Relaxed structures from a DFT study of the Σ33 (225)[1-10] symmetric tilt grain boundary in CsCl-type RuAl

They can include metastable forms and reference structures, such as a clean host or a free molecule. Learned potentials proposed many of the starting structures, and made any amorphous part.

One form of the boundary (46 Al and 46 Ru atoms), relaxed in r2SCAN:
92
Lattice="4.2186 0 0 2.1093 12.1171 0 0 0 24.7514" pbc="T T T"
Ru 4.219 4.406 0.281
Al 4.219 1.858 0.528
Ru 2.109 11.387 0.627
Al 2.109 8.802 0.741
Ru 2.109 6.212 1.169
Al 2.109 3.7 1.656
Ru 2.109 1.132 1.788
Al 4.219 10.669 1.845
Ru 4.219 8.102 2.034
Al 4.219 5.533 2.584
Al 4.219 0.406 2.993
Ru 4.219 3.029 3.026
Ru 2.109 9.908 3.137
Al 2.109 7.353 3.251
Al 2.109 2.186 4.15
Ru 2.109 4.997 4.214
Al 4.219 9.126 4.261
Ru 4.219 11.687 4.295
Ru 4.219 1.192 5.55
Al 4.219 3.756 5.55
Al 4.219 6.454 5.55
Ru 2.109 8.052 5.55
Ru 2.109 10.705 5.55
Al 4.219 9.126 6.838
Ru 4.219 11.687 6.804
Al 2.109 2.186 6.95
Ru 2.109 4.997 6.886
Al 2.109 7.353 7.849
Ru 2.109 9.908 7.962
Al 4.219 0.406 8.106
Ru 4.219 3.029 8.073
Al 4.219 5.533 8.515
Ru 4.219 8.102 9.065
Ru 2.109 1.132 9.312
Al 4.219 10.669 9.254
Al 2.109 3.7 9.444
Ru 2.109 6.212 9.93
Al 2.109 8.802 10.358
Ru 2.109 11.387 10.473
Al 4.219 1.858 10.572
Ru 4.219 4.406 10.818
Al 4.219 6.962 11.29
Ru 4.219 9.542 11.626
Al 2.109 0 11.738
Ru 2.109 2.575 11.85
Al 2.109 5.155 12.185
Ru 2.109 7.711 12.657
Al 2.109 10.259 12.904
Ru 4.219 0.731 13.002
Al 4.219 3.316 13.117
Ru 4.219 5.905 13.545
Al 4.219 8.417 14.031
Al 2.109 1.448 14.221
Ru 4.219 10.985 14.163
Ru 2.109 4.015 14.41
Al 2.109 6.584 14.96
Ru 2.109 9.088 15.402
Al 2.109 11.711 15.369
Ru 4.219 2.209 15.513
Al 4.219 4.764 15.626
Al 4.219 9.931 16.525
Al 2.109 2.991 16.637
Ru 4.219 7.121 16.589
Ru 2.109 0.43 16.671
Ru 4.219 1.412 17.925
Ru 4.219 4.065 17.925
Al 2.109 5.663 17.925
Al 2.109 8.361 17.925
Ru 2.109 10.925 17.925
Ru 2.109 0.43 19.18
Al 2.109 2.991 19.214
Ru 4.219 7.121 19.262
Al 4.219 9.931 19.326
Al 4.219 4.764 20.224
Ru 4.219 2.209 20.338
Ru 2.109 9.088 20.449
Al 2.109 11.711 20.482
Al 2.109 6.584 20.891
Ru 2.109 4.015 21.441
Al 2.109 1.448 21.63
Ru 4.219 10.985 21.687
Al 4.219 8.417 21.82
Ru 4.219 5.905 22.306
Al 4.219 3.316 22.734
Ru 4.219 0.731 22.848
Al 2.109 10.259 22.947
Ru 2.109 7.711 23.194
Al 2.109 5.155 23.666
Ru 2.109 2.575 24.001
Al 2.109 0 24.113
Ru 4.219 9.542 24.225
Al 4.219 6.962 24.561

One form of the boundary (46 Al and 46 Ru atoms), relaxed in r2SCAN:
92
Lattice="4.2186 0 0 2.1093 12.1171 0 0 0 24.7053" pbc="T T T"
Ru 5.273 10.45 0.203
Al 5.273 7.903 0.446
Ru 1.055 5.346 0.585
Al 1.055 2.772 0.744
Ru 1.055 0.164 1.131
Al 3.164 9.761 1.554
Ru 3.164 7.217 1.743
Al 3.164 4.62 1.805
Ru 3.164 2.038 1.991
Al 5.273 11.603 2.499
Al 5.273 6.457 2.968
Ru 5.273 9.103 2.964
Ru 1.055 3.881 3.119
Al 1.055 1.311 3.212
Al 3.164 8.288 4.108
Ru 3.164 10.968 4.146
Al 3.164 3.073 4.198
Ru 3.164 5.67 4.241
Al 3.164 0.42 5.493
Ru 1.055 1.978 5.493
Al 1.055 4.738 5.493
Ru 5.273 7.491 5.493
Ru 5.273 9.983 5.493
Ru 3.164 5.67 6.744
Al 3.164 3.073 6.788
Ru 3.164 10.968 6.839
Al 3.164 8.288 6.877
Al 1.055 1.311 7.773
Ru 1.055 3.881 7.867
Al 5.273 6.457 8.018
Ru 5.273 9.103 8.021
Al 5.273 11.603 8.487
Ru 3.164 2.038 8.995
Al 3.164 4.62 9.181
Ru 3.164 7.217 9.243
Al 3.164 9.761 9.432
Ru 1.055 0.164 9.855
Al 1.055 2.772 10.242
Ru 1.055 5.346 10.401
Al 5.273 7.903 10.539
Ru 5.273 10.45 10.782
Al 3.164 0.897 11.223
Ru 3.164 3.489 11.528
Al 3.164 6.059 11.669
Ru 3.164 8.628 11.81
Al 3.164 11.22 12.115
Ru 1.055 1.667 12.556
Al 1.055 4.214 12.799
Ru 5.273 6.771 12.938
Al 5.273 9.345 13.096
Ru 5.273 11.953 13.483
Al 3.164 2.356 13.907
Ru 3.164 4.9 14.096
Al 3.164 7.497 14.158
Ru 3.164 10.079 14.344
Al 1.055 0.514 14.852
Ru 1.055 3.014 15.317
Al 1.055 5.66 15.32
Ru 5.273 8.236 15.472
Al 5.273 10.806 15.565
Ru 3.164 1.149 16.499
Al 3.164 3.829 16.461
Ru 3.164 6.447 16.594
Al 3.164 9.044 16.55
Ru 1.055 2.135 17.846
Ru 1.055 4.626 17.846
Al 5.273 7.379 17.846
Ru 5.273 10.139 17.846
Al 3.164 11.697 17.846
Ru 3.164 6.447 19.097
Al 3.164 9.044 19.141
Ru 3.164 1.149 19.192
Al 3.164 3.829 19.23
Al 5.273 10.806 20.126
Ru 5.273 8.236 20.219
Ru 1.055 3.014 20.374
Al 1.055 5.66 20.371
Al 1.055 0.514 20.839
Ru 3.164 10.079 21.347
Al 3.164 7.497 21.533
Ru 3.164 4.9 21.595
Al 3.164 2.356 21.784
Ru 5.273 11.953 22.208
Al 5.273 9.345 22.595
Ru 5.273 6.771 22.753
Al 1.055 4.214 22.892
Ru 1.055 1.667 23.135
Al 3.164 11.22 23.576
Ru 3.164 8.628 23.881
Al 3.164 6.059 24.022
Ru 3.164 3.489 24.163
Al 3.164 0.897 24.468

One form of the boundary (96 Al and 96 Ru atoms), relaxed in r2SCAN:
192
Lattice="8.4373 0 0 2.1093 12.1171 0 0 0 25.6594" pbc="T T T"
Al 4.218 4.374 0.199
Al 8.433 4.36 0.166
Ru 4.216 1.808 0.537
Ru 8.436 1.813 0.556
Al 2.109 11.426 0.806
Al 6.33 11.43 0.825
Ru 2.107 8.881 1.004
Ru 6.325 8.869 1.001
Al 6.307 6.244 1.159
Al 2.117 6.276 1.202
Ru 2.101 3.635 1.516
Ru 6.33 3.627 1.513
Al 6.325 1.137 1.947
Al 2.113 1.147 1.955
Ru 4.209 10.732 2.101
Ru 8.45 10.721 2.108
Al 8.438 8.14 2.211
Al 4.21 8.153 2.23
Ru 8.421 5.521 2.395
Ru 4.216 5.518 2.464
Al 4.217 2.932 2.877
Al 8.441 2.964 2.971
Ru 4.228 0.457 3.336
Ru 8.433 0.486 3.334
Al 6.341 10 3.317
Al 2.11 10.001 3.355
Ru 2.075 7.397 3.522
Ru 6.346 7.366 3.477
Al 2.029 4.796 3.616
Al 6.388 4.753 3.632
Ru 2.154 2.44 4.531
Ru 6.298 2.407 4.549
Al 4.21 11.827 4.477
Al 8.454 11.773 4.484
Al 8.442 6.471 4.609
Al 4.201 6.742 4.567
Ru 8.376 9.136 4.611
Ru 4.291 9.237 4.593
Al 4.217 1.168 5.873
Al 8.46 1.434 5.886
Al 4.278 3.76 5.868
Ru 2.452 5.433 5.862
Ru 6.072 5.594 5.865
Ru 6.335 8.18 5.864
Al 2.135 8.296 5.871
Ru 6.34 10.777 5.871
Ru 2.121 10.869 5.872
Ru 8.441 4.127 6.08
Al 8.446 6.538 7.127
Ru 8.375 9.145 7.13
Ru 4.292 9.212 7.143
Ru 6.267 2.326 7.236
Ru 2.195 2.376 7.242
Al 4.203 6.709 7.159
Al 4.216 11.795 7.273
Al 8.454 11.755 7.273
Al 6.392 4.706 8.081
Al 2.035 4.758 8.102
Ru 2.091 7.381 8.214
Ru 6.337 7.352 8.254
Ru 4.228 0.421 8.43
Ru 8.44 0.451 8.427
Al 2.113 9.977 8.382
Al 6.339 9.978 8.425
Al 8.446 2.939 8.714
Al 4.221 2.9 8.882
Ru 4.222 5.487 9.26
Ru 8.425 5.476 9.283
Al 4.214 8.124 9.505
Al 8.44 8.101 9.519
Ru 4.211 10.7 9.647
Ru 8.453 10.685 9.641
Al 2.117 1.111 9.804
Al 6.328 1.096 9.814
Ru 2.106 3.6 10.217
Ru 6.334 3.588 10.218
Al 2.108 6.238 10.516
Al 6.326 6.203 10.558
Ru 6.33 8.835 10.732
Ru 2.109 8.855 10.725
Al 2.111 11.404 10.937
Al 6.332 11.392 10.927
Ru 4.22 1.769 11.218
Ru 8.44 1.795 11.178
Al 4.223 4.335 11.526
Al 8.437 4.343 11.544
Ru 4.218 6.974 11.759
Ru 8.44 6.969 11.779
Al 4.22 9.567 12.01
Al 8.438 9.565 12.012
Ru 4.219 12.1 12.292
Ru 8.439 12.095 12.291
Al 2.11 2.513 12.558
Al 6.332 2.511 12.558
Ru 2.113 5.106 12.768
Ru 6.332 5.102 12.791
Al 6.328 7.743 13.029
Al 2.113 7.757 12.995
Ru 2.11 10.304 13.386
Ru 6.33 10.309 13.367
Al 8.438 0.691 13.635
Al 4.217 0.687 13.655
Ru 4.221 3.248 13.831
Ru 8.439 3.236 13.834
Al 8.43 5.841 14.032
Al 4.24 5.873 13.988
Ru 4.216 8.49 14.342
Ru 8.445 8.483 14.346
Al 4.222 10.98 14.777
Al 8.434 10.971 14.784
Ru 2.097 1.396 14.938
Ru 6.337 1.385 14.93
Al 2.109 3.977 15.041
Al 6.337 3.965 15.059
Ru 2.126 6.597 15.225
Ru 6.331 6.599 15.294
Al 6.33 9.185 15.706
Al 2.106 9.153 15.8
Al 4.205 2.117 16.147
Al 8.437 2.117 16.185
Ru 2.113 11.631 16.164
Ru 6.319 11.66 16.165
Ru 4.201 4.751 16.306
Ru 8.472 4.721 16.351
Al 8.518 7.321 16.446
Al 4.158 7.365 16.462
Al 2.093 0.344 17.314
Al 6.336 0.29 17.307
Ru 6.255 2.88 17.423
Ru 2.17 2.981 17.44
Al 6.346 5.375 17.397
Al 2.104 5.646 17.439
Ru 4.248 9.71 17.378
Ru 8.393 9.677 17.361
Ru 8.426 1.248 18.702
Ru 4.207 1.341 18.701
Al 8.412 3.821 18.701
Ru 4.212 3.937 18.694
Ru 4.475 6.523 18.694
Ru 8.095 6.684 18.692
Al 6.269 8.357 18.698
Al 2.087 10.683 18.715
Al 6.329 10.949 18.702
Ru 2.106 7.99 18.909
Ru 6.255 2.905 19.973
Ru 2.172 2.972 19.959
Al 6.344 5.408 19.989
Al 2.1 5.579 19.957
Al 6.33 0.322 20.102
Al 2.093 0.362 20.103
Ru 8.351 9.741 20.071
Ru 4.28 9.791 20.065
Al 4.155 7.411 20.91
Al 8.512 7.359 20.932
Ru 8.455 4.736 21.044
Ru 4.209 4.765 21.084
Al 8.433 2.14 21.211
Al 4.208 2.139 21.254
Ru 2.107 11.666 21.257
Ru 6.319 11.696 21.26
Al 2.101 9.178 21.543
Al 6.325 9.217 21.712
Ru 2.122 6.641 22.113
Ru 6.325 6.63 22.09
Al 2.106 4.017 22.348
Al 6.333 3.993 22.334
Ru 2.093 1.432 22.471
Ru 6.336 1.417 22.476
Al 4.218 11.021 22.643
Al 8.43 11.006 22.634
Ru 4.212 8.529 23.048
Ru 8.441 8.517 23.047
Al 8.438 5.879 23.346
Al 4.221 5.914 23.388
Ru 4.217 3.282 23.562
Ru 8.437 3.262 23.554
Al 4.215 0.726 23.757
Al 8.436 0.713 23.766
Ru 2.106 10.322 24.007
Ru 6.327 10.349 24.047
Al 2.109 7.774 24.374
Al 6.323 7.782 24.356
Ru 2.107 5.148 24.609
Ru 6.329 5.143 24.589
Al 6.326 2.55 24.839
Al 2.109 2.553 24.842
Ru 2.108 0.023 25.121
Ru 6.327 0.017 25.121
Al 4.215 9.606 25.388
Al 8.437 9.604 25.387
Ru 4.214 7.015 25.621
Ru 8.434 7.011 25.598

One form of the boundary (46 Al and 46 Ru atoms), relaxed in r2SCAN:
92
Lattice="4.2186 0 0 2.1093 12.1171 0 0 0 24.4378" pbc="T T T"
Al 5.273 10.497 0.271
Ru 5.273 7.93 0.443
Al 1.055 5.339 0.576
Ru 1.055 2.727 0.765
Al 1.055 0.165 1.128
Ru 3.164 9.776 1.557
Al 3.164 7.194 1.686
Ru 3.164 4.595 1.804
Al 3.164 1.993 1.985
Ru 5.273 11.651 2.737
Al 5.273 9.056 2.863
Al 1.055 3.872 3.021
Ru 5.273 6.473 2.986
Ru 1.055 1.211 3.384
Al 3.164 10.787 4.002
Al 3.164 5.644 4.101
Ru 3.164 8.245 4.14
Ru 3.164 3.05 4.204
Al 3.164 0.513 5.439
Al 1.055 2.43 5.439
Ru 1.055 4.868 5.439
Al 5.273 7.431 5.439
Ru 5.273 10.062 5.439
Ru 3.164 3.05 6.673
Ru 3.164 8.245 6.737
Al 3.164 5.644 6.777
Al 3.164 10.787 6.875
Ru 1.055 1.211 7.494
Al 1.055 3.872 7.856
Ru 5.273 6.473 7.891
Al 5.273 9.056 8.015
Ru 5.273 11.651 8.14
Al 3.164 1.993 8.892
Ru 3.164 4.595 9.073
Al 3.164 7.194 9.192
Ru 3.164 9.776 9.32
Al 1.055 0.165 9.75
Ru 1.055 2.727 10.112
Al 1.055 5.339 10.301
Ru 5.273 7.93 10.434
Al 5.273 10.497 10.606
Ru 3.164 0.902 11.105
Al 3.164 3.463 11.411
Ru 3.164 6.059 11.548
Al 3.164 8.654 11.685
Ru 3.164 11.215 11.992
Al 1.055 1.62 12.49
Ru 1.055 4.187 12.662
Al 5.273 6.778 12.795
Ru 5.273 9.39 12.984
Al 5.273 11.952 13.347
Ru 3.164 2.341 13.776
Al 3.164 4.923 13.905
Ru 3.164 7.522 14.023
Al 3.164 10.124 14.204
Ru 1.055 0.466 14.956
Al 1.055 3.061 15.081
Ru 1.055 5.644 15.205
Al 5.273 8.245 15.24
Ru 5.273 10.906 15.603
Al 3.164 1.33 16.221
Al 3.164 6.473 16.32
Ru 3.164 3.872 16.359
Ru 3.164 9.067 16.423
Ru 1.055 2.056 17.658
Al 1.055 4.686 17.658
Ru 5.273 7.249 17.658
Al 5.273 9.687 17.658
Al 3.164 11.604 17.658
Ru 3.164 9.067 18.892
Ru 3.164 3.872 18.956
Al 3.164 6.473 18.996
Al 3.164 1.33 19.094
Ru 5.273 10.906 19.712
Ru 1.055 5.644 20.11
Al 5.273 8.245 20.075
Al 1.055 3.061 20.234
Ru 1.055 0.466 20.359
Al 3.164 10.124 21.111
Ru 3.164 7.522 21.292
Al 3.164 4.923 21.411
Ru 3.164 2.341 21.539
Al 5.273 11.952 21.968
Ru 5.273 9.39 22.331
Al 5.273 6.778 22.52
Ru 1.055 4.187 22.653
Al 1.055 1.62 22.825
Ru 3.164 11.215 23.323
Al 3.164 8.654 23.63
Ru 3.164 6.059 23.767
Al 3.164 3.463 23.904
Ru 3.164 0.902 24.211

The cleaved cell (46 Al and 46 Ru atoms, net moment 4.8 μB), relaxed in r2SCAN:
92
Lattice="4.2186 0 0 2.1093 12.1171 0 0 0 37.7514" pbc="T T F"
Ru 2.11 8.162 7.063
Ru 2.11 10.757 7.156
Ru 4.219 1.28 7.419
Al 4.219 3.851 7.596
Al 4.219 6.577 7.603
Al 4.219 9.219 8.091
Ru 4.219 11.818 8.208
Al 2.11 2.27 8.605
Ru 2.11 4.966 8.57
Al 2.11 7.385 9.325
Ru 2.11 9.91 9.429
Al 4.219 0.379 9.73
Ru 4.219 2.977 9.877
Al 4.219 5.521 10.198
Ru 4.219 8.135 10.482
Al 4.219 10.673 10.741
Ru 2.11 1.109 10.923
Al 2.11 3.718 11.117
Ru 2.11 6.253 11.466
Al 2.11 8.792 11.858
Ru 2.11 11.349 12.007
Al 4.219 1.825 12.224
Ru 4.219 4.413 12.456
Al 4.219 6.981 12.794
Ru 4.219 9.536 13.143
Al 4.219 12.092 13.307
Ru 2.11 2.555 13.454
Al 2.11 5.168 13.738
Ru 2.11 7.718 14.179
Al 2.11 10.247 14.452
Ru 4.219 0.704 14.581
Al 4.219 3.302 14.709
Ru 4.219 5.91 15.098
Al 4.219 8.409 15.573
Ru 4.219 10.961 15.724
Al 2.11 1.429 15.791
Ru 2.11 4.017 15.975
Al 2.11 6.588 16.5
Al 2.11 11.686 16.93
Ru 2.11 9.074 16.957
Ru 4.219 2.195 17.081
Al 4.219 4.763 17.186
Al 4.219 9.908 18.084
Ru 2.11 0.413 18.225
Al 2.11 2.981 18.191
Ru 4.219 7.112 18.155
Ru 4.219 1.388 19.48
Ru 4.219 4.054 19.488
Al 2.11 5.653 19.493
Al 2.11 8.341 19.488
Ru 2.11 10.906 19.484
Ru 2.11 0.398 20.735
Al 2.11 2.96 20.761
Ru 4.219 7.116 20.832
Al 4.219 9.897 20.893
Al 4.219 4.772 21.79
Ru 4.219 2.195 21.879
Ru 2.11 9.073 22.024
Al 2.11 11.683 22.039
Al 2.11 6.6 22.51
Ru 2.11 4.02 22.975
Al 2.11 1.415 23.152
Ru 4.219 10.95 23.247
Al 4.219 8.406 23.419
Ru 4.219 5.91 23.89
Al 4.219 3.307 24.237
Ru 4.219 0.705 24.38
Al 2.11 10.245 24.519
Ru 2.11 7.74 24.844
Al 2.11 5.192 25.225
Ru 2.11 2.557 25.466
Al 4.219 12.088 25.631
Ru 4.219 9.521 25.859
Al 4.219 6.988 26.199
Ru 4.219 4.415 26.489
Al 4.219 1.839 26.744
Ru 2.11 11.364 26.917
Al 2.11 8.825 27.238
Ru 2.11 6.256 27.524
Al 2.11 3.659 27.732
Ru 2.11 1.087 27.984
Al 4.219 10.636 28.194
Ru 4.219 8.075 28.557
Al 4.219 5.544 28.769
Ru 4.219 3.014 29.123
Al 4.219 0.41 29.236
Ru 2.11 9.981 29.646
Al 2.11 7.403 29.754
Ru 2.11 4.777 29.988
Al 2.11 2.193 30.24
Ru 4.219 11.788 30.482
Al 4.219 9.307 30.688

The cleaved cell (46 Al and 46 Ru atoms, net moment 2.1 μB), relaxed in r2SCAN:
92
Lattice="4.2186 0 0 2.1093 12.1171 0 0 0 37.7514" pbc="T T F"
Al 2.11 0.617 6.815
Ru 2.11 8.128 7.68
Ru 2.11 10.717 7.715
Ru 4.219 1.32 7.924
Al 4.219 3.843 8.187
Al 4.219 6.534 8.221
Al 4.219 9.151 8.709
Ru 4.219 11.645 8.98
Al 2.11 2.21 9.2
Ru 2.11 4.947 9.199
Al 2.11 7.345 9.945
Ru 2.11 9.861 10.051
Al 4.219 0.346 10.307
Ru 4.219 2.943 10.46
Al 4.219 5.478 10.812
Ru 4.219 8.077 11.113
Al 4.219 10.617 11.392
Ru 2.11 1.066 11.53
Al 2.11 3.673 11.718
Ru 2.11 6.212 12.097
Al 2.11 8.765 12.472
Ru 2.11 11.323 12.644
Al 4.219 1.79 12.824
Ru 4.219 4.374 13.074
Al 4.219 6.947 13.419
Ru 4.219 9.502 13.769
Al 4.219 12.072 13.921
Ru 2.11 2.533 14.072
Al 2.11 5.138 14.365
Ru 2.11 7.687 14.799
Al 2.11 10.219 15.071
Ru 4.219 0.683 15.203
Al 4.219 3.275 15.333
Ru 4.219 5.882 15.722
Al 4.219 8.381 16.194
Ru 4.219 10.938 16.336
Al 2.11 1.406 16.413
Ru 2.11 3.99 16.603
Al 2.11 6.558 17.123
Al 2.11 11.663 17.549
Ru 2.11 9.048 17.57
Ru 4.219 2.172 17.704
Al 4.219 4.738 17.811
Al 4.219 9.884 18.696
Ru 2.11 0.383 18.842
Al 2.11 2.954 18.822
Ru 4.219 7.091 18.774
Ru 4.219 1.37 20.104
Ru 4.219 4.035 20.116
Al 2.11 5.627 20.109
Al 2.11 8.315 20.1
Ru 2.11 10.883 20.1
Ru 2.11 0.386 21.35
Al 2.11 2.95 21.394
Ru 4.219 7.083 21.453
Al 4.219 9.874 21.497
Al 4.219 4.746 22.429
Ru 4.219 2.178 22.504
Ru 2.11 9.04 22.626
Al 2.11 11.661 22.653
Al 2.11 6.558 23.122
Ru 2.11 3.989 23.614
Al 2.11 1.385 23.774
Ru 4.219 10.912 23.846
Al 4.219 8.365 23.994
Ru 4.219 5.886 24.538
Al 4.219 3.281 24.884
Ru 4.219 0.674 25.003
Al 2.11 10.216 25.12
Ru 2.11 7.688 25.454
Al 2.11 5.14 25.868
Ru 2.11 2.512 26.104
Al 4.219 12.037 26.217
Ru 4.219 9.451 26.411
Al 4.219 6.964 26.887
Ru 4.219 4.393 27.148
Al 4.219 1.821 27.382
Ru 2.11 11.343 27.531
Al 2.11 8.769 27.802
Ru 2.11 6.225 28.157
Al 2.11 3.606 28.355
Ru 2.11 1.019 28.604
Al 4.219 10.573 28.636
Ru 4.219 8.141 29.273
Al 4.219 5.59 29.43
Ru 4.219 3.016 29.826
Al 4.219 0.423 29.855
Ru 2.11 10.028 30.154
Al 2.11 7.362 30.379
Ru 2.11 4.659 30.603
Al 2.11 1.98 30.868
Ru 4.219 11.344 30.936
